Relaxed structures from a DFT study of Ni(acac)2 adsorbed on Al/Ni-terminated NiAl(110) precovered with 7.3 CH3 per nm²

They can include metastable forms and reference structures, such as a clean host or a free molecule. Learned potentials proposed many of the starting structures, and made any amorphous part.

A slab (Al56C12H36Ni56), relaxed in rev-vdW-DF2 with the first 56 atoms held:
160
Lattice="14.112 0 0 -4.704 11.6418 0 0 0 22.5" pbc="T T F"
Ni 0 0 6
Ni 7.056 0 6
Al 4.704 0.832 6
Al 11.76 0.832 6
Ni 2.352 1.663 6
Ni 9.408 1.663 6
Al 0 2.495 6
Al 7.056 2.495 6
Ni 4.704 3.326 6
Ni 11.76 3.326 6
Al 2.352 4.158 6
Al 9.408 4.158 6
Ni 0 4.989 6
Ni 7.056 4.989 6
Al -2.352 5.821 6
Al 4.704 5.821 6
Ni 2.352 6.652 6
Ni 9.408 6.652 6
Al 0 7.484 6
Al 7.056 7.484 6
Ni -2.352 8.316 6
Ni 4.704 8.316 6
Al 2.352 9.147 6
Al 9.408 9.147 6
Ni 0 9.979 6
Ni 7.056 9.979 6
Al -2.352 10.81 6
Al 4.704 10.81 6
Ni 3.528 0 8.037
Ni 10.584 0 8.037
Al 1.176 0.832 8.037
Al 8.232 0.832 8.037
Ni 5.88 1.663 8.037
Ni 12.936 1.663 8.037
Al 3.528 2.495 8.037
Al 10.584 2.495 8.037
Ni 1.176 3.326 8.037
Ni 8.232 3.326 8.037
Al -1.176 4.158 8.037
Al 5.88 4.158 8.037
Ni 3.528 4.989 8.037
Ni 10.584 4.989 8.037
Al 1.176 5.821 8.037
Al 8.232 5.821 8.037
Ni -1.176 6.652 8.037
Ni 5.88 6.652 8.037
Al 3.528 7.484 8.037
Al 10.584 7.484 8.037
Ni 1.176 8.316 8.037
Ni 8.232 8.316 8.037
Al -1.176 9.147 8.037
Al 5.88 9.147 8.037
Ni -3.528 9.979 8.037
Ni 3.528 9.979 8.037
Al 1.176 10.81 8.037
Al 8.232 10.81 8.037
Al 4.691 0.797 10.015
Al 11.757 0.783 10.009
Al 2.378 4.133 9.974
Al 9.428 4.124 9.974
Al 0.035 7.458 9.985
Al 7.085 7.462 9.992
Al 2.35 9.113 10.02
Ni 0.004 9.952 10.017
Al -2.339 10.791 10.021
Ni 0.063 0.009 10.067
Ni 7.085 0.006 10.053
Ni 2.337 1.625 10.127
Ni 9.397 1.619 10.124
Al 0.016 2.49 10.099
Al 7.07 2.48 10.104
Ni 4.722 3.321 10.089
Ni 11.777 3.313 10.083
Ni 7.059 4.949 10.104
Ni 0.004 4.955 10.107
Al -2.327 5.789 10.135
Al 4.735 5.8 10.14
Ni 2.425 6.645 10.128
Ni 9.47 6.637 10.12
Ni -2.345 8.257 10.121
Al 9.445 9.128 10.071
Ni 7.062 9.933 10.056
Al 4.72 10.793 10.063
Ni 4.716 8.273 10.15
Ni 5.799 1.568 11.91
Ni 12.86 1.572 11.899
Ni 1.286 3.421 11.942
Ni 8.337 3.393 11.945
Ni 8.22 8.309 11.947
Ni 3.446 9.919 11.877
Ni 3.43 4.903 11.963
Ni 10.479 4.885 11.956
Al 8.23 5.842 12.033
Al 1.182 5.859 12.036
Ni -1.057 6.747 11.958
Ni 5.996 6.759 11.973
Ni 1.156 8.329 11.965
Al -1.15 9.177 12.032
Ni -3.467 9.998 11.969
Al 8.302 10.766 12.044
Ni -1.181 11.63 11.996
Ni 5.946 11.637 12.014
Al 3.559 2.428 12.102
Al 10.615 2.422 12.097
Al 5.87 9.215 12.147
Al 1.176 10.78 12.074
Al 8.193 0.808 12.298
Al 1.11 0.886 12.334
Al -1.158 4.118 12.291
Al 5.9 4.118 12.296
Al 10.624 7.432 12.345
Al 3.573 7.446 12.386
C 9.729 3.627 13.679
C 2.696 3.674 13.679
C 0.359 6.96 13.686
C 7.414 6.959 13.676
C -1.893 10.222 13.703
C 5.752 10.259 13.933
H 8.677 3.543 14.022
H 1.649 3.614 14.037
H 3.109 4.637 14.042
H -0.698 6.898 14.019
H 6.361 6.924 14.028
H 0.755 7.937 14.035
H 7.832 7.932 14.01
H -2.949 10.16 14.033
H -1.509 11.21 14.033
H 5.874 11.368 14.013
H 10.123 4.587 14.063
C 7.936 0.812 14.32
H 10.271 2.848 14.256
H 3.236 2.898 14.262
C -1.204 4.115 14.334
C 5.889 4.083 14.34
H 0.892 6.199 14.291
H 7.941 6.197 14.284
H -1.348 9.478 14.319
C 0.834 1.011 14.355
C 10.616 7.407 14.394
C 3.578 7.476 14.433
H 4.799 10.03 14.428
H 6.582 9.846 14.532
H 7.114 1.483 14.609
H 0.154 1.833 14.617
H 0.386 0.081 14.739
H 5.497 3.121 14.706
H 12.501 3.164 14.711
H -1.833 4.933 14.719
H 5.258 4.888 14.748
H 2.974 11.442 14.671
H -0.201 4.232 14.772
H 6.896 4.201 14.768
H 10.171 6.487 14.804
H -2.483 7.487 14.817
H 4.597 7.566 14.839
H 3.003 8.345 14.791
H 10.03 8.257 14.78
H 8.847 1.132 14.852
H 1.785 1.174 14.887
H 3.128 6.572 14.876

A slab (Al56C12H36Ni56), relaxed in rev-vdW-DF2 with the first 56 atoms held:
160
Lattice="14.112 0 0 -4.704 11.6418 0 0 0 22.5" pbc="T T F"
Ni 0 0 6
Ni 7.056 0 6
Al 4.704 0.832 6
Al 11.76 0.832 6
Ni 2.352 1.663 6
Ni 9.408 1.663 6
Al 0 2.495 6
Al 7.056 2.495 6
Ni 4.704 3.326 6
Ni 11.76 3.326 6
Al 2.352 4.158 6
Al 9.408 4.158 6
Ni 0 4.989 6
Ni 7.056 4.989 6
Al -2.352 5.821 6
Al 4.704 5.821 6
Ni 2.352 6.652 6
Ni 9.408 6.652 6
Al 0 7.484 6
Al 7.056 7.484 6
Ni -2.352 8.316 6
Ni 4.704 8.316 6
Al 2.352 9.147 6
Al 9.408 9.147 6
Ni 0 9.979 6
Ni 7.056 9.979 6
Al -2.352 10.81 6
Al 4.704 10.81 6
Ni 3.528 0 8.037
Ni 10.584 0 8.037
Al 1.176 0.832 8.037
Al 8.232 0.832 8.037
Ni 5.88 1.663 8.037
Ni 12.936 1.663 8.037
Al 3.528 2.495 8.037
Al 10.584 2.495 8.037
Ni 1.176 3.326 8.037
Ni 8.232 3.326 8.037
Al -1.176 4.158 8.037
Al 5.88 4.158 8.037
Ni 3.528 4.989 8.037
Ni 10.584 4.989 8.037
Al 1.176 5.821 8.037
Al 8.232 5.821 8.037
Ni -1.176 6.652 8.037
Ni 5.88 6.652 8.037
Al 3.528 7.484 8.037
Al 10.584 7.484 8.037
Ni 1.176 8.316 8.037
Ni 8.232 8.316 8.037
Al -1.176 9.147 8.037
Al 5.88 9.147 8.037
Ni -3.528 9.979 8.037
Ni 3.528 9.979 8.037
Al 1.176 10.81 8.037
Al 8.232 10.81 8.037
Al 0.035 2.471 9.986
Al 7.091 2.471 9.986
Ni 0.019 4.956 10.025
Ni 7.075 4.956 10.025
Al -2.339 5.8 10.024
Al 4.718 5.801 10.023
Al -0.009 7.438 10.011
Al 7.047 7.438 10.011
Al -2.331 10.784 9.971
Al 4.725 10.784 9.971
Al 4.728 0.801 10.128
Al 11.784 0.801 10.128
Ni 2.415 1.66 10.127
Ni 9.471 1.659 10.127
Ni 4.708 3.272 10.119
Ni 11.764 3.272 10.119
Al 2.384 4.141 10.084
Al 9.44 4.141 10.084
Ni 2.403 6.655 10.086
Ni 9.459 6.654 10.086
Ni -2.371 8.274 10.126
Ni 4.685 8.274 10.126
Al 2.361 9.136 10.108
Al 9.417 9.136 10.108
Ni 0.013 9.964 10.085
Ni 7.069 9.964 10.085
Ni 2.354 11.605 10.106
Ni 9.411 11.605 10.106
Ni 1.074 8.212 11.908
Ni 8.13 8.212 11.908
Ni -3.415 10.075 11.941
Ni 3.641 10.075 11.941
Al 1.175 0.866 12.035
Al 8.231 0.866 12.034
Ni 13.039 1.75 11.954
Ni 5.983 1.75 11.954
Ni 1.141 3.329 11.976
Ni 8.196 3.329 11.976
Al -1.154 4.189 12.032
Al 5.902 4.189 12.032
Ni 3.582 5.014 11.971
Ni 10.638 5.014 11.971
Ni -1.173 6.637 11.996
Ni 5.883 6.637 11.997
Ni -1.275 11.551 11.954
Ni 5.781 11.551 11.954
Al 1.207 5.777 12.085
Al 8.263 5.777 12.085
Al -1.155 9.075 12.101
Al 5.902 9.076 12.101
Al 3.567 2.451 12.349
Al 10.622 2.451 12.349
Al 3.452 7.536 12.328
Al 10.509 7.536 12.328
Al 1.191 10.765 12.289
Al 8.247 10.765 12.289
C 0.354 1.973 13.682
C 7.408 1.972 13.682
C -1.887 5.238 13.703
C 5.17 5.24 13.703
C -2.021 10.315 13.677
C 5.035 10.316 13.677
H -0.705 1.912 14.01
H 6.349 1.912 14.01
H 7.802 2.949 14.036
H 0.746 2.951 14.035
H 4.115 5.182 14.036
H 11.17 5.183 14.035
H -1.498 6.227 14.029
H 5.557 6.229 14.028
H -3.067 10.261 14.04
H 3.99 10.261 14.04
H -1.599 11.273 14.041
H 5.457 11.273 14.042
H 0.884 1.213 14.29
H 7.937 1.211 14.289
H -1.344 4.495 14.32
H 5.716 4.498 14.32
C 3.178 7.66 14.349
C 10.235 7.66 14.349
H -1.484 9.533 14.253
H 5.573 9.533 14.252
C 1.155 10.769 14.333
C 8.212 10.769 14.333
C 3.555 2.435 14.398
C 10.61 2.434 14.397
H 2.496 8.48 14.61
H 9.559 8.485 14.611
H 2.729 6.729 14.73
H 9.781 6.732 14.73
H 0.74 9.823 14.714
H 7.801 9.822 14.713
H 0.536 11.594 14.718
H 7.588 11.591 14.718
H 3.103 1.52 14.811
H 10.14 1.527 14.809
H 4.568 2.508 14.821
H 11.624 2.487 14.822
H 2.975 3.291 14.779
H 10.046 3.3 14.78
H 2.16 10.877 14.769
H 9.216 10.883 14.769
H -2.926 7.817 14.884
H 4.127 7.824 14.884

A slab (Al56C12H36Ni56), relaxed in rev-vdW-DF2 with the first 56 atoms held:
160
Lattice="14.112 0 0 -4.704 11.6418 0 0 0 22.5" pbc="T T F"
Ni 0 0 6
Ni 7.056 0 6
Al 4.704 0.832 6
Al 11.76 0.832 6
Ni 2.352 1.663 6
Ni 9.408 1.663 6
Al 0 2.495 6
Al 7.056 2.495 6
Ni 4.704 3.326 6
Ni 11.76 3.326 6
Al 2.352 4.158 6
Al 9.408 4.158 6
Ni 0 4.989 6
Ni 7.056 4.989 6
Al -2.352 5.821 6
Al 4.704 5.821 6
Ni 2.352 6.652 6
Ni 9.408 6.652 6
Al 0 7.484 6
Al 7.056 7.484 6
Ni -2.352 8.316 6
Ni 4.704 8.316 6
Al 2.352 9.147 6
Al 9.408 9.147 6
Ni 0 9.979 6
Ni 7.056 9.979 6
Al -2.352 10.81 6
Al 4.704 10.81 6
Ni 3.528 0 8.037
Ni 10.584 0 8.037
Al 1.176 0.832 8.037
Al 8.232 0.832 8.037
Ni 5.88 1.663 8.037
Ni 12.936 1.663 8.037
Al 3.528 2.495 8.037
Al 10.584 2.495 8.037
Ni 1.176 3.326 8.037
Ni 8.232 3.326 8.037
Al -1.176 4.158 8.037
Al 5.88 4.158 8.037
Ni 3.528 4.989 8.037
Ni 10.584 4.989 8.037
Al 1.176 5.821 8.037
Al 8.232 5.821 8.037
Ni -1.176 6.652 8.037
Ni 5.88 6.652 8.037
Al 3.528 7.484 8.037
Al 10.584 7.484 8.037
Ni 1.176 8.316 8.037
Ni 8.232 8.316 8.037
Al -1.176 9.147 8.037
Al 5.88 9.147 8.037
Ni -3.528 9.979 8.037
Ni 3.528 9.979 8.037
Al 1.176 10.81 8.037
Al 8.232 10.81 8.037
Al 0.029 2.461 9.99
Al 7.093 2.47 9.984
Al 9.404 4.127 10.022
Ni -0.013 4.929 10.04
Ni 7.057 4.967 10.024
Al 4.719 5.8 10.015
Al 0.017 7.445 10.047
Al 7.044 7.446 10.021
Al -2.321 10.764 9.975
Al 4.734 10.796 9.971
Al 4.733 0.795 10.143
Al 11.794 0.809 10.136
Ni 2.416 1.632 10.117
Ni 9.484 1.663 10.126
Ni 4.716 3.268 10.126
Ni 11.773 3.281 10.148
Al 2.387 4.118 10.057
Al -2.338 5.803 10.06
Ni 2.406 6.649 10.052
Ni 9.434 6.657 10.054
Ni -2.353 8.264 10.13
Ni 4.706 8.295 10.099
Al 2.362 9.132 10.102
Al 9.426 9.127 10.103
Ni 0.039 9.954 10.128
Ni 7.075 9.969 10.094
Ni 2.356 11.601 10.119
Ni 9.414 11.591 10.105
Ni 1.166 3.295 11.941
Ni 10.503 4.933 11.877
Ni 8.153 8.223 11.912
Ni -3.417 10.031 11.947
Ni 3.649 10.096 11.93
Al 1.177 0.837 12.036
Al 8.246 0.882 12.034
Ni 6.008 1.782 11.962
Ni 13.052 1.756 11.975
Ni 8.205 3.351 11.973
Al 5.898 4.209 12.048
Ni 3.576 4.986 11.95
Al 1.232 5.726 11.986
Ni -1.123 6.622 12.019
Ni 5.845 6.651 12.02
Ni 1.155 8.201 12.008
Ni -1.283 11.523 11.96
Ni 5.798 11.564 11.964
Al -1.189 4.209 12.149
Al 8.225 5.797 12.083
Al -1.129 9.056 12.104
Al 5.908 9.082 12.108
Al 3.495 7.514 12.168
Al 3.571 2.432 12.347
Al 10.544 7.457 12.307
Al 1.193 10.8 12.307
Al 8.257 10.763 12.302
Al 10.631 2.46 12.389
C 0.361 1.953 13.681
C 7.434 2.003 13.683
C 5.109 5.29 13.714
C -2.028 10.263 13.684
C 5.021 10.305 13.687
C -1.265 5.275 13.93
H -0.692 1.915 14.033
H 6.382 1.948 14.028
H 0.777 2.926 14.017
H 7.839 2.978 14.032
H 4.045 5.199 14.017
H -1.165 6.389 13.998
C 2.537 7.748 13.983
H 1.478 8.111 14.015
H -3.08 10.184 14.028
H 3.964 10.28 14.021
H 5.459 6.288 14.061
H -1.628 11.22 14.071
H 5.447 11.259 14.058
H 0.89 1.189 14.286
H 7.971 1.239 14.28
H 5.657 4.557 14.338
C 10.295 7.449 14.331
H -1.489 9.479 14.259
H 5.53 9.514 14.278
C 8.232 10.725 14.346
C 3.564 2.423 14.396
C 10.64 2.489 14.437
H 11.907 5.037 14.446
C 1.145 10.87 14.351
H -0.418 4.883 14.518
H 2.517 6.775 14.5
H 9.47 8.115 14.626
H 3.097 8.468 14.6
H 5.279 0.102 14.7
H 10.043 6.433 14.675
H 7.834 9.763 14.707
H 3.143 1.496 14.814
H 4.575 2.531 14.819
H 11.661 2.58 14.838
H 2.958 3.261 14.776
H 10.065 3.357 14.798
H 0.668 9.972 14.77
H 9.238 10.838 14.777
H 2.151 10.933 14.796
H 7.603 11.532 14.752
H 10.195 1.584 14.879
H -2.907 7.77 14.863

A slab (Al56C12H36Ni56), relaxed in rev-vdW-DF2 with the first 56 atoms held:
160
Lattice="14.112 0 0 -4.704 11.6418 0 0 0 22.5" pbc="T T F"
Ni 0 0 6
Ni 7.056 0 6
Al 4.704 0.832 6
Al 11.76 0.832 6
Ni 2.352 1.663 6
Ni 9.408 1.663 6
Al 0 2.495 6
Al 7.056 2.495 6
Ni 4.704 3.326 6
Ni 11.76 3.326 6
Al 2.352 4.158 6
Al 9.408 4.158 6
Ni 0 4.989 6
Ni 7.056 4.989 6
Al -2.352 5.821 6
Al 4.704 5.821 6
Ni 2.352 6.652 6
Ni 9.408 6.652 6
Al 0 7.484 6
Al 7.056 7.484 6
Ni -2.352 8.316 6
Ni 4.704 8.316 6
Al 2.352 9.147 6
Al 9.408 9.147 6
Ni 0 9.979 6
Ni 7.056 9.979 6
Al -2.352 10.81 6
Al 4.704 10.81 6
Ni 3.528 0 8.037
Ni 10.584 0 8.037
Al 1.176 0.832 8.037
Al 8.232 0.832 8.037
Ni 5.88 1.663 8.037
Ni 12.936 1.663 8.037
Al 3.528 2.495 8.037
Al 10.584 2.495 8.037
Ni 1.176 3.326 8.037
Ni 8.232 3.326 8.037
Al -1.176 4.158 8.037
Al 5.88 4.158 8.037
Ni 3.528 4.989 8.037
Ni 10.584 4.989 8.037
Al 1.176 5.821 8.037
Al 8.232 5.821 8.037
Ni -1.176 6.652 8.037
Ni 5.88 6.652 8.037
Al 3.528 7.484 8.037
Al 10.584 7.484 8.037
Ni 1.176 8.316 8.037
Ni 8.232 8.316 8.037
Al -1.176 9.147 8.037
Al 5.88 9.147 8.037
Ni -3.528 9.979 8.037
Ni 3.528 9.979 8.037
Al 1.176 10.81 8.037
Al 8.232 10.81 8.037
Al 0.035 2.471 9.987
Al 7.091 2.471 9.987
Ni 0.019 4.956 10.025
Ni 7.074 4.956 10.025
Al -2.339 5.801 10.024
Al 4.717 5.801 10.023
Al -0.009 7.439 10.011
Al 7.047 7.439 10.011
Al -2.331 10.785 9.971
Al 4.725 10.785 9.971
Al 4.727 0.802 10.128
Al 11.783 0.801 10.128
Ni 2.414 1.66 10.127
Ni 9.47 1.66 10.127
Ni 4.708 3.272 10.119
Ni 11.764 3.272 10.119
Al 2.384 4.142 10.084
Al 9.44 4.142 10.084
Ni 2.402 6.655 10.086
Ni 9.458 6.655 10.086
Ni -2.371 8.275 10.126
Ni 4.685 8.275 10.126
Al 2.361 9.136 10.108
Al 9.416 9.136 10.108
Ni 0.013 9.964 10.085
Ni 7.069 9.964 10.085
Ni 2.354 11.606 10.106
Ni 9.41 11.605 10.106
Ni 1.073 8.213 11.908
Ni 8.129 8.213 11.908
Ni -3.416 10.076 11.941
Ni 3.64 10.076 11.941
Al 1.175 0.866 12.035
Al 8.231 0.866 12.035
Ni 13.038 1.75 11.954
Ni 5.982 1.75 11.954
Ni 1.139 3.33 11.976
Ni 8.196 3.33 11.976
Al -1.155 4.189 12.032
Al 5.901 4.189 12.032
Ni 3.582 5.015 11.971
Ni 10.637 5.014 11.972
Ni -1.174 6.638 11.996
Ni 5.882 6.638 11.996
Ni -1.275 11.551 11.954
Ni 5.781 11.551 11.954
Al 1.207 5.778 12.085
Al 8.263 5.778 12.085
Al -1.155 9.076 12.101
Al 5.901 9.076 12.101
Al 3.566 2.452 12.349
Al 10.622 2.451 12.349
Al 3.452 7.536 12.328
Al 10.508 7.536 12.328
Al 1.191 10.765 12.289
Al 8.246 10.765 12.29
C 0.352 1.972 13.682
C 7.408 1.971 13.682
C -1.889 5.239 13.702
C 5.168 5.24 13.702
C -2.022 10.316 13.677
C 5.033 10.315 13.677
H -0.707 1.91 14.009
H 6.349 1.909 14.01
H 7.8 2.949 14.036
H 0.743 2.95 14.036
H 4.112 5.183 14.035
H 11.168 5.184 14.036
H -1.5 6.228 14.027
H 5.555 6.229 14.028
H -3.068 10.261 14.037
H 3.987 10.261 14.038
H -1.602 11.274 14.041
H 5.454 11.273 14.041
H 0.882 1.213 14.29
H 7.939 1.211 14.29
H -1.345 4.497 14.319
H 5.713 4.498 14.319
C 3.177 7.66 14.349
C 10.234 7.661 14.349
H -1.486 9.534 14.255
H 5.57 9.533 14.254
C 1.154 10.77 14.333
C 8.209 10.77 14.334
C 3.553 2.435 14.397
C 10.609 2.434 14.398
H 2.499 8.483 14.611
H 9.558 8.486 14.612
H 2.725 6.731 14.73
H 9.779 6.733 14.73
H 0.741 9.822 14.714
H 7.796 9.823 14.714
H 0.532 11.592 14.718
H 7.588 11.593 14.718
H 3.106 1.518 14.81
H 10.16 1.518 14.811
H 4.566 2.513 14.821
H 11.622 2.511 14.821
H 2.969 3.288 14.779
H 10.027 3.288 14.779
H 2.159 10.881 14.77
H 9.214 10.881 14.77
H -2.927 7.817 14.884
H 4.128 7.82 14.884

A slab (Al56C22H50Ni57O4, net moment 1.1 μB), relaxed in rev-vdW-DF2 with the first 56 atoms held:
189
Lattice="14.112 0 0 -4.704 11.6418 0 0 0 25" pbc="T T F"
Ni 0 0 6
Ni 7.056 0 6
Al 4.704 0.832 6
Al 11.76 0.832 6
Ni 2.352 1.663 6
Ni 9.408 1.663 6
Al 0 2.495 6
Al 7.056 2.495 6
Ni 4.704 3.326 6
Ni 11.76 3.326 6
Al 2.352 4.158 6
Al 9.408 4.158 6
Ni 0 4.989 6
Ni 7.056 4.989 6
Al -2.352 5.821 6
Al 4.704 5.821 6
Ni 2.352 6.652 6
Ni 9.408 6.652 6
Al 0 7.484 6
Al 7.056 7.484 6
Ni -2.352 8.316 6
Ni 4.704 8.316 6
Al 2.352 9.147 6
Al 9.408 9.147 6
Ni 0 9.979 6
Ni 7.056 9.979 6
Al -2.352 10.81 6
Al 4.704 10.81 6
Ni 3.528 0 8.037
Ni 10.584 0 8.037
Al 1.176 0.832 8.037
Al 8.232 0.832 8.037
Ni 5.88 1.663 8.037
Ni 12.936 1.663 8.037
Al 3.528 2.495 8.037
Al 10.584 2.495 8.037
Ni 1.176 3.326 8.037
Ni 8.232 3.326 8.037
Al -1.176 4.158 8.037
Al 5.88 4.158 8.037
Ni 3.528 4.989 8.037
Ni 10.584 4.989 8.037
Al 1.176 5.821 8.037
Al 8.232 5.821 8.037
Ni -1.176 6.652 8.037
Ni 5.88 6.652 8.037
Al 3.528 7.484 8.037
Al 10.584 7.484 8.037
Ni 1.176 8.316 8.037
Ni 8.232 8.316 8.037
Al -1.176 9.147 8.037
Al 5.88 9.147 8.037
Ni -3.528 9.979 8.037
Ni 3.528 9.979 8.037
Al 1.176 10.81 8.037
Al 8.232 10.81 8.037
Al 2.371 4.121 9.948
Al 4.75 0.832 10.017
Al 11.782 0.837 10.006
Al 7.084 2.465 10.009
Al 0.015 7.474 9.956
Al 7.07 7.482 9.971
Al 4.731 10.806 10.013
Ni 2.323 1.631 10.088
Ni 9.451 1.677 10.056
Al -0.014 2.461 10.126
Ni 4.763 3.337 10.096
Al 9.422 4.139 10.067
Ni -0.016 4.935 10.088
Ni 7.029 4.944 10.092
Al 4.714 5.812 10.113
Al 11.759 5.796 10.07
Ni 2.392 6.634 10.082
Ni 9.403 6.639 10.052
Ni -2.349 8.285 10.097
Ni 4.708 8.28 10.096
Al 2.365 9.121 10.086
Al 9.402 9.139 10.072
Ni 0.021 9.975 10.128
Ni 7.091 10.006 10.126
Al -2.371 10.79 10.057
Ni 2.356 11.582 10.127
Ni 11.755 3.323 10.191
Ni 9.414 11.615 10.164
Ni 3.598 0.059 11.855
Ni 10.65 0.123 11.948
Ni 5.93 1.68 11.948
Ni 1.303 3.396 11.913
Ni 3.389 4.9 11.916
Ni -1.083 6.721 11.873
Ni 5.987 6.771 11.92
Ni 1.076 8.287 11.922
Ni 3.569 10.016 11.948
Al 8.289 0.825 12.032
Ni 12.826 1.535 11.998
Ni 8.211 3.306 11.969
Ni 10.549 4.98 12.016
Al 1.153 5.846 11.988
Al 8.217 5.766 12.031
Ni 8.159 8.302 11.972
Ni -3.593 9.924 12.004
Al 3.595 2.439 12.052
Al 10.542 7.454 12.123
Al -1.226 9.199 12.102
Al 5.837 9.219 12.051
Al 1.138 0.852 12.343
Al -1.119 4.101 12.289
Al 5.825 4.231 12.317
Al 3.529 7.421 12.29
Al 1.186 10.789 12.367
Al 10.572 2.544 12.468
Al 8.228 10.753 12.493
C 7.486 1.861 13.65
C 2.708 3.663 13.614
C 7.355 7 13.625
C 0.347 7.063 13.591
C 4.767 9.908 13.716
H 7.814 2.881 13.931
H 10.759 5.268 13.905
C 10.698 6.39 13.893
H 0.721 8.061 13.911
C -2.077 9.643 13.9
H -3.154 9.938 13.942
H 6.421 1.78 13.961
H 1.669 3.587 13.98
H 3.119 4.613 13.999
H -0.686 6.978 13.975
H 6.295 6.961 13.958
H 7.75 7.983 13.959
H 3.682 9.89 13.961
H 5.159 10.861 14.07
Ni 11.678 0.884 14.216
H 3.256 2.878 14.176
H 0.933 6.348 14.196
H 8.053 1.178 14.314
C -0.779 4.165 14.29
H 7.868 6.247 14.253
C 3.428 7.269 14.342
H 5.202 9.112 14.346
C 1.398 0.921 14.365
O 10.621 2.589 14.416
C 5.706 4.347 14.361
H -2.506 6.699 14.429
H -1.542 10.473 14.376
O 7.895 10.719 14.401
C 1.144 10.784 14.419
H 9.833 6.637 14.524
H -1.998 8.751 14.541
H -0.722 3.122 14.616
H 0.154 4.657 14.592
H 2.456 0.861 14.665
H 5.058 5.176 14.675
H 2.934 6.348 14.682
H 0.859 0.09 14.836
H 0.966 1.841 14.776
H 5.3 3.422 14.798
H 8.908 4.429 14.822
H 6.69 4.513 14.817
H -1.591 4.653 14.844
H 4.425 7.274 14.808
H 2.863 8.114 14.768
H 0.786 9.829 14.833
H 2.139 10.982 14.849
H 0.464 11.574 14.781
H 9.479 8.741 14.884
C 7.924 10.07 15.549
C 10.431 3.136 15.599
O 10.258 0.269 15.725
O 12.802 1.349 15.847
C 9.184 3.95 15.77
C 9.144 9.236 15.804
H 8.355 3.283 16.06
H 9.966 9.898 16.127
C 6.938 10.141 16.517
C 5.784 10.986 16.544
H 9.304 4.711 16.552
H 8.969 8.49 16.59
C 11.275 2.97 16.683
C 12.431 2.144 16.753
H 3.959 10.086 17.183
H 7.074 9.482 17.376
H 11.014 3.532 17.58
C 4.744 10.735 17.61
H 0.083 2.828 17.736
H 8.974 0.041 17.898
C -0.805 2.222 17.98
H -0.452 1.216 18.246
H 5.155 10.23 18.494
H 12.798 2.683 18.835
